Relaxed structures from a DFT study of Hf on Si's site at the double Shockley stacking fault (6,2) on (0001) in SiC (P63mc); 4H polytype

They can include metastable forms, forms that only their symmetry keeps from distorting, and reference structures, such as a clean host or a free molecule. Many lattices were held, and may come from another functional. Learned potentials proposed many of the starting structures, and made any amorphous part.

A periodic cell with the fault and a point defect at one site (144 C, 1 Hf and 143 Si atoms), relaxed in r2SCAN:
288
Lattice="9.2277 -5.3276 0 0 10.6552 0 -1.538 0.8879 30.1994" pbc="T T T"
Si 4.614 -2.664 0.008
Si 7.69 -2.664 0.008
Si 0 0 0.008
Si 3.076 0 0.008
Si 6.152 0 0.008
Si 1.538 2.663 0.008
Si 4.614 2.663 0.008
Si 7.69 2.663 0.008
Si 0 5.327 0.008
Si 3.076 5.327 0.008
Si 6.152 5.327 0.008
Si 1.538 7.991 0.008
C 4.615 -2.665 1.892
C 7.69 -2.665 1.893
C 0.001 -0.001 1.892
C 3.076 -0.001 1.892
C 6.152 -0.001 1.892
C 1.539 2.663 1.892
C 4.614 2.663 1.892
C 7.69 2.663 1.892
C 0.001 5.327 1.892
C 3.076 5.327 1.892
C 6.153 5.327 1.892
C 1.538 7.991 1.892
Si 7.69 -4.44 2.523
Si 3.077 -1.776 2.522
Si 6.152 -1.777 2.523
Si 1.539 0.887 2.523
Si 4.614 0.887 2.522
Si 7.69 0.887 2.522
Si 0.001 3.551 2.523
Si 3.076 3.551 2.523
Si 6.152 3.551 2.522
Si 1.538 6.215 2.522
Si 4.614 6.215 2.522
Si 0.001 8.879 2.523
C 7.69 -4.441 4.413
C 3.077 -1.777 4.413
C 6.153 -1.777 4.413
C 1.539 0.887 4.413
C 4.615 0.887 4.413
C 7.691 0.887 4.413
C 0.001 3.551 4.413
C 3.077 3.551 4.413
C 6.152 3.551 4.413
C 1.538 6.215 4.413
C 4.614 6.214 4.413
C 0.001 8.879 4.414
Si 4.614 -2.665 5.036
Si 7.691 -2.665 5.036
Si 0.001 -0.001 5.036
Si 3.077 -0.001 5.036
Si 6.153 0 5.036
Si 1.538 2.663 5.036
Si 4.615 2.662 5.036
Si 7.69 2.663 5.036
Si 0.001 5.327 5.036
Si 3.076 5.327 5.036
Si 6.152 5.327 5.036
Si 1.539 7.991 5.036
C 7.69 -2.664 6.921
C 0 0 6.921
C 3.077 -0.001 6.921
C 6.153 0 6.919
C 1.538 2.663 6.921
C 4.614 2.662 6.919
C 7.689 2.664 6.919
C 0 5.329 6.921
C 3.075 5.328 6.919
C 6.151 5.327 6.921
C 1.539 7.992 6.919
C 4.614 7.99 6.919
Si 4.617 -0.89 7.548
Si 4.611 4.438 7.549
Si 0 7.107 7.549
Si 6.152 -3.552 7.55
Si 1.538 -0.888 7.55
Si 7.69 -0.888 7.55
Si 0 1.776 7.552
Si 3.076 1.776 7.551
Si 6.152 1.776 7.553
Si 1.538 4.44 7.55
Si 7.69 4.439 7.551
Si 3.076 7.103 7.552
C 1.54 -0.887 9.441
C 4.622 -0.892 9.437
C 7.691 -0.887 9.441
C 0 1.776 9.444
C 3.076 1.774 9.441
C 6.152 1.776 9.446
C 1.537 4.44 9.441
C 4.606 4.435 9.437
C 7.688 4.44 9.441
C 0 7.112 9.437
C 3.076 7.103 9.446
C 6.152 7.102 9.441
Si 4.616 -2.666 10.069
Si 7.69 -2.664 10.066
Si 0 -0.001 10.066
Si 3.086 -0.006 10.055
Si 6.155 -0.001 10.069
Si 1.539 2.664 10.066
Si 4.612 2.662 10.069
Si 7.689 2.667 10.069
Si 0 5.339 10.055
Si 3.073 5.326 10.069
Si 6.142 5.322 10.055
Si 1.539 7.994 10.069
C 3.097 -0.013 11.929
C 6.131 5.315 11.929
C 0.001 5.351 11.929
C 7.691 -2.665 11.956
C 0 0.001 11.956
C 6.158 -0.002 11.957
C 1.537 2.663 11.956
C 4.61 2.659 11.957
C 7.689 2.67 11.957
C 3.07 5.325 11.957
C 1.54 7.997 11.957
C 4.619 7.986 11.957
Si 3.084 -1.78 12.583
Si 6.155 -1.778 12.587
Si 1.568 0.87 12.555
Si 4.621 0.882 12.583
Si 7.691 0.896 12.584
Si 3.074 3.55 12.587
Si 6.144 3.547 12.584
Si 0 3.585 12.555
Si 1.538 6.224 12.584
Si 4.607 6.21 12.584
Si 7.661 6.198 12.555
Si 0.001 8.882 12.587
C 1.702 0.793 14.407
C 0.001 3.739 14.407
C 7.528 6.121 14.407
C 6.158 -1.78 14.477
C 4.645 0.878 14.476
C 7.683 0.918 14.476
C 3.071 3.548 14.477
C 6.13 3.529 14.476
C 1.546 6.245 14.476
C 4.585 6.206 14.476
C 0.001 8.885 14.477
C 3.099 8.857 14.476
Si 4.621 -0.892 15.106
Si 7.679 -0.848 15.1
Hf 0.001 1.775 15.114
Si 3.118 1.765 15.1
Si 6.153 1.775 15.107
Si 4.608 4.435 15.106
Si 7.661 4.408 15.1
Si 1.551 4.48 15.1
Si 0.001 7.11 15.106
Si 3.077 7.103 15.107
Si 6.111 7.092 15.1
Si 1.568 9.736 15.1
C 6.153 -3.552 16.997
C 1.539 -0.889 16.997
C 4.615 -0.889 16.997
C 7.69 -0.889 16.997
C 3.077 1.775 16.997
C 6.153 1.775 16.999
C 1.539 4.439 16.997
C 4.615 4.439 16.997
C 7.691 4.439 16.997
C 0.001 7.103 16.997
C 3.077 7.103 16.999
C 0.001 1.775 17.209
Si 4.613 -2.663 17.628
Si 3.077 -0.001 17.626
Si 6.151 0 17.628
Si 4.616 2.664 17.628
Si 7.691 2.661 17.628
Si 0.001 5.327 17.626
Si 3.079 5.328 17.628
Si 6.153 5.327 17.626
Si 1.539 7.989 17.628
Si 7.676 -2.656 17.672
Si 1.554 2.672 17.672
Si 0.001 10.637 17.672
C 4.612 -2.662 19.517
C 3.075 0 19.515
C 6.149 0 19.517
C 4.616 2.665 19.517
C 7.691 2.66 19.517
C 0.001 5.325 19.515
C 3.079 5.327 19.517
C 6.154 5.328 19.515
C 1.538 7.988 19.517
C 0.001 10.635 19.55
C 7.673 -2.655 19.55
C 1.556 2.673 19.55
Si 4.613 0.889 20.143
Si 7.689 0.885 20.143
Si 6.155 3.551 20.143
Si 1.539 6.213 20.143
Si 4.616 6.217 20.143
Si 3.074 8.879 20.143
Si 6.142 -1.771 20.159
Si 1.54 0.886 20.154
Si 0 3.553 20.154
Si 3.087 3.557 20.159
Si 7.688 6.214 20.154
Si 0 8.867 20.159
C 3.074 -1.776 22.03
C 6.145 -1.772 22.041
C 1.539 0.887 22.037
C 4.612 0.889 22.03
C 7.689 0.886 22.03
C 0 3.553 22.037
C 3.082 3.555 22.041
C 6.153 3.552 22.03
C 1.538 6.214 22.03
C 4.614 6.216 22.03
C 7.688 6.215 22.037
C -0.001 8.872 22.041
Si 6.15 -3.55 22.665
Si 4.609 -0.886 22.666
Si 7.687 -0.888 22.665
Si 0 1.776 22.665
Si 3.077 1.777 22.665
Si 6.151 1.776 22.661
Si 1.54 4.44 22.665
Si 4.617 4.442 22.666
Si 7.69 4.438 22.665
Si -0.001 7.099 22.666
Si 3.075 7.103 22.661
Si 1.537 9.765 22.665
C 6.151 -3.551 24.555
C 4.611 -0.887 24.556
C 7.688 -0.888 24.555
C -0.001 1.776 24.555
C 3.076 1.776 24.555
C 6.151 1.776 24.553
C 1.538 4.44 24.555
C 4.615 4.441 24.556
C 7.689 4.439 24.555
C -0.001 7.101 24.556
C 3.075 7.103 24.553
C 1.537 9.767 24.555
Si 7.689 -4.44 25.178
Si 6.15 -1.775 25.178
Si 1.538 0.888 25.178
Si 4.613 0.888 25.179
Si 7.689 0.887 25.179
Si -0.001 3.552 25.178
Si 3.077 3.552 25.178
Si 6.152 3.551 25.179
Si 1.538 6.215 25.179
Si 4.613 6.216 25.179
Si -0.001 8.878 25.178
Si 3.075 8.879 25.179
C 7.689 -4.44 27.063
C 3.075 -1.776 27.063
C 6.151 -1.776 27.063
C 1.538 0.888 27.063
C 4.614 0.888 27.063
C 7.689 0.888 27.063
C 0 3.552 27.063
C 3.076 3.552 27.063
C 6.152 3.551 27.063
C 1.538 6.215 27.063
C 4.613 6.216 27.063
C 0 8.879 27.063
Si 4.614 -2.664 27.694
Si 7.689 -2.664 27.693
Si 0 0 27.693
Si 3.076 0 27.693
Si 6.151 0 27.694
Si 1.538 2.664 27.693
Si 4.614 2.664 27.694
Si 7.69 2.663 27.694
Si 0 5.327 27.693
Si 3.076 5.327 27.694
Si 6.152 5.327 27.693
Si 1.538 7.991 27.694
C 4.614 -2.664 29.584
C 7.69 -2.664 29.584
C 0 0 29.584
C 3.076 0 29.584
C 6.152 0 29.584
C 1.538 2.664 29.584
C 4.614 2.664 29.584
C 7.69 2.663 29.584
C 0 5.327 29.584
C 3.076 5.327 29.584
C 6.152 5.327 29.584
C 1.538 7.991 29.584

A periodic cell with the fault and a point defect at one site (144 C, 1 Hf and 143 Si atoms), relaxed in r2SCAN:
288
Lattice="9.2277 -5.3276 0 0 10.6552 0 -1.538 0.8879 30.1994" pbc="T T T"
Si 4.614 -2.665 0.011
Si 7.69 -2.665 0.011
Si 0 -0.001 0.01
Si 3.076 -0.001 0.01
Si 6.152 -0.001 0.01
Si 1.538 2.663 0.01
Si 4.614 2.663 0.01
Si 7.69 2.663 0.011
Si 0 5.327 0.011
Si 3.076 5.327 0.01
Si 6.152 5.327 0.011
Si 1.538 7.991 0.011
C 4.615 -2.665 1.895
C 7.691 -2.665 1.895
C 0.001 -0.001 1.895
C 3.077 -0.001 1.895
C 6.153 -0.001 1.895
C 1.539 2.663 1.895
C 4.615 2.663 1.895
C 7.691 2.663 1.895
C 0.001 5.326 1.895
C 3.077 5.326 1.895
C 6.153 5.326 1.895
C 1.539 7.99 1.895
Si 7.691 -4.441 2.525
Si 3.077 -1.777 2.526
Si 6.153 -1.777 2.525
Si 1.539 0.887 2.525
Si 4.615 0.887 2.525
Si 7.691 0.887 2.525
Si 0.001 3.55 2.526
Si 3.077 3.551 2.525
Si 6.153 3.55 2.526
Si 1.539 6.214 2.525
Si 4.615 6.214 2.525
Si 0.001 8.878 2.525
C 7.691 -4.441 4.415
C 3.077 -1.777 4.416
C 6.153 -1.777 4.416
C 1.539 0.887 4.416
C 4.615 0.887 4.415
C 7.691 0.887 4.416
C 0.001 3.55 4.416
C 3.077 3.551 4.416
C 6.153 3.55 4.416
C 1.539 6.214 4.415
C 4.615 6.214 4.416
C 0.001 8.878 4.416
Si 4.615 -2.665 5.039
Si 7.691 -2.665 5.039
Si 0.001 -0.001 5.039
Si 3.077 -0.001 5.039
Si 6.153 -0.001 5.039
Si 1.539 2.663 5.039
Si 4.615 2.662 5.039
Si 7.691 2.663 5.039
Si 0.001 5.327 5.039
Si 3.077 5.327 5.039
Si 6.153 5.327 5.039
Si 1.539 7.99 5.039
C 4.614 -2.664 6.923
C 7.69 -2.665 6.923
C 0 0 6.923
C 3.077 0 6.923
C 6.152 -0.001 6.923
C 1.539 2.663 6.923
C 4.614 2.663 6.923
C 7.69 2.663 6.923
C 0.001 5.327 6.923
C 3.076 5.327 6.923
C 6.152 5.327 6.923
C 1.538 7.991 6.923
Si 6.152 -3.552 7.554
Si 1.539 -0.888 7.552
Si 4.615 -0.889 7.554
Si 7.691 -0.889 7.552
Si 0.001 1.775 7.554
Si 3.076 1.775 7.554
Si 6.153 1.775 7.554
Si 1.538 4.439 7.554
Si 4.614 4.439 7.552
Si 7.69 4.439 7.554
Si 0 7.103 7.554
Si 3.077 7.103 7.554
C 6.152 -3.553 9.445
C 1.539 -0.886 9.441
C 4.615 -0.889 9.445
C 7.692 -0.889 9.441
C 0.001 1.775 9.444
C 3.076 1.775 9.445
C 6.153 1.775 9.445
C 1.538 4.439 9.444
C 4.613 4.438 9.441
C 7.69 4.439 9.445
C 0.001 7.104 9.445
C 3.076 7.104 9.445
Si 4.615 -2.664 10.071
Si 7.691 -2.664 10.068
Si 0.001 0 10.068
Si 3.077 0 10.068
Si 6.156 -0.002 10.066
Si 1.539 2.663 10.069
Si 4.614 2.663 10.068
Si 7.69 2.663 10.071
Si 0.001 5.327 10.068
Si 3.076 5.327 10.068
Si 6.149 5.325 10.066
Si 1.539 7.995 10.066
C 6.16 -0.005 11.948
C 6.145 5.323 11.949
C 1.539 7.999 11.949
C 4.615 -2.664 11.958
C 7.691 -2.666 11.953
C 0 0 11.953
C 3.078 0 11.953
C 1.539 2.663 11.956
C 4.615 2.662 11.953
C 7.691 2.664 11.958
C 0.002 5.328 11.953
C 3.075 5.328 11.953
Si 3.077 -1.773 12.583
Si 6.155 -1.778 12.583
Si 1.539 0.887 12.58
Si 4.625 0.882 12.569
Si 7.693 0.886 12.583
Si 6.15 3.549 12.583
Si 0.001 3.551 12.58
Si 3.077 3.551 12.58
Si 1.539 6.226 12.569
Si 4.612 6.214 12.583
Si 7.681 6.209 12.569
Si 0.001 8.882 12.583
C 4.636 0.875 14.443
C 1.539 6.239 14.444
C 7.67 6.203 14.444
C 3.079 -1.77 14.472
C 6.158 -1.781 14.472
C 1.539 0.888 14.471
C 7.697 0.886 14.472
C 6.148 3.547 14.472
C 0.002 3.551 14.471
C 3.076 3.551 14.471
C 4.609 6.213 14.472
C -0.001 8.885 14.472
Si 1.539 -0.885 15.101
Si 4.623 -0.892 15.098
Si 7.694 -0.89 15.101
Si -0.028 1.758 15.069
Si 3.107 1.758 15.069
Si 6.16 1.77 15.098
Si 4.612 4.438 15.101
Si 7.683 4.436 15.098
Si 1.539 4.473 15.069
Si 0.002 7.112 15.098
Si 3.076 7.112 15.098
Si 6.146 7.098 15.098
C -0.162 1.681 16.921
C 3.24 1.681 16.921
C 1.539 4.627 16.921
C 1.539 -0.882 16.992
C 4.637 -0.91 16.99
C 7.696 -0.891 16.992
C 6.183 1.767 16.991
C 4.609 4.436 16.992
C 7.668 4.418 16.99
C -0.007 7.133 16.99
C 3.084 7.133 16.99
C 6.123 7.094 16.99
Si 4.615 -2.664 17.621
Si 7.649 -2.674 17.614
Si 3.106 -0.031 17.614
Si 6.159 -0.004 17.62
Hf 1.539 2.663 17.627
Si 4.656 2.653 17.614
Si 7.691 2.663 17.621
Si 6.146 5.323 17.62
Si -0.011 5.368 17.614
Si 3.089 5.368 17.614
Si 1.539 7.998 17.62
Si -0.029 10.624 17.614
C 4.614 -2.664 19.513
C 7.69 -2.664 19.512
C 0.001 0 19.512
C 3.076 0 19.512
C 6.152 -0.001 19.511
C 4.614 2.664 19.512
C 7.69 2.663 19.513
C 0 5.327 19.512
C 3.077 5.327 19.512
C 6.152 5.327 19.511
C 1.538 7.991 19.511
C 1.538 2.663 19.721
Si 7.69 -4.44 20.14
Si 6.15 -1.775 20.141
Si 4.614 0.888 20.14
Si 7.688 0.888 20.141
Si 6.154 3.553 20.141
Si 1.538 6.215 20.14
Si 4.616 6.216 20.141
Si 0 8.877 20.141
Si 3.076 8.877 20.141
Si 1.538 0.87 20.185
Si -0.015 3.56 20.185
Si 3.091 3.56 20.185
C 7.69 -4.439 22.029
C 6.15 -1.774 22.03
C 4.612 0.889 22.029
C 7.687 0.888 22.03
C 6.153 3.554 22.03
C 1.538 6.214 22.029
C 4.616 6.216 22.03
C 0 8.877 22.03
C 3.075 8.877 22.03
C 1.538 0.868 22.062
C -0.017 3.562 22.063
C 3.092 3.562 22.062
Si 6.152 -3.549 22.661
Si 4.611 -0.888 22.661
Si 7.679 -0.882 22.677
Si -0.002 1.775 22.671
Si 3.077 1.775 22.671
Si 6.15 1.778 22.661
Si 1.538 4.442 22.671
Si 4.624 4.446 22.677
Si 7.692 4.439 22.661
Si -0.002 7.102 22.661
Si 3.077 7.102 22.661
Si 1.538 9.756 22.677
C 6.152 -3.55 24.554
C 4.612 -0.888 24.554
C 7.683 -0.884 24.564
C -0.001 1.775 24.56
C 3.076 1.775 24.56
C 6.15 1.777 24.554
C 1.537 4.44 24.56
C 4.619 4.443 24.564
C 7.691 4.44 24.554
C -0.001 7.102 24.554
C 3.076 7.102 24.554
C 1.537 9.76 24.564
Si 7.689 -4.44 25.18
Si 6.149 -1.775 25.182
Si 1.538 0.885 25.181
Si 4.614 0.888 25.18
Si 7.687 0.89 25.182
Si -0.002 3.553 25.181
Si 3.078 3.553 25.181
Si 6.154 3.552 25.182
Si 1.538 6.216 25.18
Si 4.616 6.217 25.182
Si -0.001 8.877 25.182
Si 3.076 8.877 25.182
C 3.077 -1.777 27.066
C 6.15 -1.777 27.066
C 1.538 0.887 27.066
C 4.614 0.887 27.065
C 7.689 0.889 27.066
C -0.001 3.552 27.066
C 3.076 3.552 27.066
C 6.153 3.551 27.066
C 1.538 6.216 27.065
C 4.614 6.216 27.066
C 7.689 6.215 27.065
C -0.001 8.878 27.066
Si 4.614 -2.664 27.698
Si 7.689 -2.664 27.696
Si 0 -0.001 27.696
Si 3.076 -0.001 27.696
Si 6.152 -0.001 27.696
Si 1.538 2.663 27.695
Si 4.614 2.663 27.696
Si 7.69 2.663 27.698
Si 0 5.328 27.696
Si 3.076 5.328 27.696
Si 6.152 5.327 27.696
Si 1.538 7.991 27.696
C 4.614 -2.665 29.588
C 7.69 -2.665 29.587
C 0 -0.001 29.586
C 3.076 -0.001 29.587
C 6.152 -0.001 29.587
C 1.538 2.663 29.586
C 4.614 2.663 29.586
C 7.69 2.663 29.588
C 0 5.327 29.587
C 3.076 5.327 29.586
C 6.152 5.327 29.587
C 1.538 7.991 29.587

A periodic cell with the fault and a point defect at one site (144 C, 1 Hf and 143 Si atoms), relaxed in r2SCAN:
288
Lattice="9.2277 -5.3276 0 0 10.6552 0 -1.538 0.8879 30.1994" pbc="T T T"
Si 4.614 -2.664 0.004
Si 7.69 -2.665 0.005
Si 0 -0.001 0.005
Si 3.076 -0.001 0.005
Si 6.151 -0.001 0.004
Si 1.538 2.663 0.005
Si 4.614 2.663 0.005
Si 7.69 2.663 0.004
Si 0 5.327 0.004
Si 3.076 5.327 0.004
Si 6.152 5.327 0.004
Si 1.538 7.991 0.005
C 4.614 -2.664 1.889
C 7.69 -2.665 1.89
C 0.001 -0.001 1.89
C 3.076 -0.001 1.89
C 6.152 -0.001 1.889
C 1.538 2.663 1.89
C 4.614 2.663 1.89
C 7.69 2.663 1.889
C 0.001 5.326 1.889
C 3.076 5.326 1.889
C 6.153 5.326 1.889
C 1.538 7.991 1.89
Si 7.69 -4.441 2.52
Si 3.076 -1.777 2.52
Si 6.152 -1.777 2.519
Si 1.538 0.887 2.521
Si 4.614 0.887 2.52
Si 7.69 0.887 2.517
Si 0 3.551 2.52
Si 3.076 3.551 2.52
Si 6.152 3.551 2.519
Si 1.538 6.215 2.519
Si 4.614 6.214 2.517
Si 0 8.878 2.52
C 7.69 -4.441 4.411
C 3.076 -1.777 4.411
C 6.152 -1.777 4.41
C 1.538 0.887 4.412
C 4.614 0.887 4.411
C 7.69 0.887 4.405
C 0 3.551 4.411
C 3.076 3.551 4.411
C 6.152 3.551 4.41
C 1.538 6.215 4.41
C 4.614 6.215 4.405
C 0 8.878 4.411
Si 7.69 -2.665 5.034
Si 3.076 -0.001 5.035
Si 6.154 0 5.031
Si 1.538 2.663 5.035
Si 4.614 2.663 5.034
Si 7.689 2.661 5.031
Si -0.002 5.328 5.031
Si 3.078 5.328 5.031
Si 6.15 5.327 5.031
Si 1.538 7.99 5.034
Si 4.615 7.988 5.031
Si 0 10.654 5.035
C 7.689 -2.664 6.92
C 3.078 -0.002 6.921
C 6.156 0 6.914
C 1.537 2.666 6.921
C 4.614 2.663 6.92
C 7.687 2.659 6.914
C -0.003 5.331 6.914
C 3.078 5.331 6.914
C 6.147 5.327 6.914
C 1.538 7.991 6.92
C 4.615 7.987 6.914
C -0.003 10.653 6.92
Si 4.623 -0.894 7.538
Si 7.679 4.433 7.538
Si 1.538 4.451 7.538
Si 7.692 -0.888 7.55
Si -0.001 1.776 7.55
Si 3.076 1.776 7.55
Si 6.15 1.773 7.551
Si 4.611 4.439 7.551
Si -0.002 7.105 7.551
Si 3.077 7.105 7.551
Si 6.152 7.101 7.551
Si 1.538 9.766 7.55
C 1.538 -0.887 9.445
C 4.636 -0.901 9.418
C 7.696 -0.889 9.444
C 0.001 1.775 9.445
C 3.075 1.775 9.445
C 6.148 1.77 9.445
C 4.607 4.438 9.445
C 7.668 4.427 9.418
C 1.538 4.464 9.418
C -0.003 7.109 9.445
C 3.078 7.109 9.445
C 6.156 7.098 9.444
Si 3.106 -0.018 10.041
Si 1.538 2.698 10.041
Si -0.03 10.637 10.041
Si 4.622 -2.668 10.07
Si 7.692 -2.666 10.072
Si 6.159 -0.006 10.07
Si 4.612 2.662 10.072
Si 7.681 2.659 10.07
Si 0.001 5.336 10.07
Si 3.075 5.336 10.07
Si 6.144 5.322 10.07
Si 1.538 7.994 10.072
C 3.24 -0.095 11.893
C 1.538 2.852 11.893
C -0.163 10.56 11.893
C 7.695 -2.667 11.962
C 6.182 -0.009 11.961
C 7.667 2.642 11.961
C 4.609 2.66 11.962
C 6.122 5.318 11.961
C -0.007 5.358 11.961
C 3.084 5.358 11.961
C 1.538 7.997 11.962
C 4.637 7.969 11.961
Si 6.159 -1.78 12.591
Hf 1.538 0.887 12.597
Si 4.656 0.877 12.585
Si 7.69 0.887 12.593
Si 6.145 3.548 12.592
Si -0.011 3.592 12.585
Si 3.088 3.592 12.586
Si 1.538 6.223 12.592
Si 4.614 6.215 12.593
Si 7.649 6.204 12.585
Si -0.029 8.848 12.585
Si 3.106 8.848 12.585
C 7.69 -4.44 14.483
C 3.076 -1.776 14.483
C 6.152 -1.776 14.482
C 4.614 0.888 14.483
C 7.69 0.888 14.485
C 0 3.551 14.483
C 3.077 3.551 14.483
C 6.152 3.551 14.482
C 1.538 6.215 14.482
C 4.614 6.215 14.485
C 0.001 8.879 14.483
C 1.538 0.888 14.693
Si 6.151 -3.551 15.113
Si 4.614 -0.888 15.111
Si 7.688 -0.887 15.113
Si 6.154 1.777 15.113
Si 1.538 4.439 15.111
Si 4.616 4.44 15.113
Si 7.69 4.439 15.111
Si 0.001 7.101 15.113
Si 3.076 7.101 15.113
Si -0.015 1.785 15.157
Si 3.092 1.784 15.157
Si 1.539 9.75 15.157
C 6.151 -3.55 17.002
C 4.613 -0.888 17.001
C 7.688 -0.888 17.002
C -0.016 1.785 17.035
C 3.094 1.785 17.035
C 6.155 1.777 17.003
C 1.539 4.438 17.001
C 4.618 4.44 17.003
C 7.692 4.44 17.001
C 0.002 7.1 17.003
C 3.076 7.1 17.003
C 1.539 9.747 17.035
Si 7.68 -2.658 17.645
Si 3.079 -0.001 17.64
Si 6.151 0.001 17.628
Si 1.539 2.665 17.64
Si 4.625 2.669 17.645
Si 7.693 2.664 17.629
Si 0 5.325 17.628
Si 3.078 5.325 17.629
Si 6.154 5.329 17.628
Si 1.539 7.979 17.645
Si 4.612 7.991 17.628
Si -0.001 10.654 17.64
C 4.613 -2.664 19.516
C 7.684 -2.66 19.527
C 3.077 -0.001 19.524
C 6.151 0.001 19.516
C 1.538 2.665 19.524
C 4.62 2.667 19.528
C 7.691 2.664 19.517
C 0 5.326 19.516
C 3.077 5.326 19.517
C 6.153 5.328 19.516
C 1.538 7.984 19.528
C -0.001 10.655 19.524
Si 7.688 -4.438 20.146
Si 6.148 -1.774 20.147
Si 1.538 0.888 20.147
Si 4.615 0.889 20.147
Si 7.69 0.888 20.142
Si -0.002 3.552 20.146
Si 3.078 3.552 20.147
Si 6.156 3.554 20.147
Si 1.538 6.211 20.147
Si 4.614 6.215 20.142
Si 0.001 8.878 20.147
Si 3.075 8.877 20.147
C 7.688 -4.439 22.031
C 3.075 -1.776 22.031
C 6.148 -1.774 22.032
C 1.537 0.888 22.031
C 4.613 0.889 22.031
C 7.689 0.888 22.028
C -0.002 3.553 22.031
C 3.075 3.553 22.031
C 6.153 3.553 22.032
C 1.537 6.213 22.032
C 4.613 6.216 22.028
C -0.001 8.879 22.031
Si 6.15 -3.551 22.66
Si 1.537 -0.888 22.661
Si 4.612 -0.887 22.662
Si 7.688 -0.887 22.66
Si -0.001 1.776 22.661
Si 3.075 1.777 22.661
Si 6.151 1.777 22.66
Si 1.537 4.439 22.662
Si 4.614 4.441 22.66
Si 7.69 4.441 22.662
Si -0.001 7.103 22.66
Si 3.075 7.103 22.66
C 6.15 -3.552 24.551
C 1.537 -0.888 24.552
C 4.612 -0.888 24.553
C 7.688 -0.888 24.551
C -0.001 1.776 24.552
C 3.075 1.776 24.552
C 6.151 1.776 24.551
C 1.537 4.439 24.552
C 4.613 4.44 24.551
C 7.689 4.44 24.553
C -0.001 7.103 24.551
C 3.075 7.103 24.551
Si 7.689 -4.439 25.175
Si 3.075 -1.776 25.175
Si 6.151 -1.776 25.175
Si 1.537 0.888 25.175
Si 4.613 0.888 25.175
Si 7.689 0.888 25.175
Si -0.001 3.552 25.175
Si 3.075 3.552 25.175
Si 6.151 3.552 25.175
Si 1.537 6.215 25.175
Si 4.613 6.216 25.175
Si -0.001 8.879 25.175
C 7.689 -4.44 27.06
C 3.075 -1.776 27.06
C 6.151 -1.776 27.06
C 1.537 0.888 27.06
C 4.613 0.888 27.06
C 7.689 0.888 27.06
C -0.001 3.551 27.06
C 3.075 3.551 27.06
C 6.151 3.551 27.06
C 1.537 6.215 27.06
C 4.613 6.215 27.06
C -0.001 8.879 27.06
Si 4.613 -2.664 27.69
Si 7.689 -2.664 27.691
Si -0.001 0 27.69
Si 3.075 0 27.69
Si 6.151 0 27.69
Si 1.537 2.664 27.69
Si 4.613 2.664 27.69
Si 7.689 2.663 27.69
Si -0.001 5.327 27.69
Si 3.075 5.327 27.69
Si 6.151 5.327 27.69
Si 1.537 7.991 27.69
C 4.614 -2.664 29.581
C 7.69 -2.665 29.581
C 0 -0.001 29.581
C 3.075 -0.001 29.581
C 6.152 -0.001 29.581
C 1.538 2.663 29.581
C 4.614 2.663 29.581
C 7.69 2.663 29.581
C 0 5.327 29.581
C 3.076 5.327 29.581
C 6.152 5.327 29.581
C 1.538 7.991 29.581
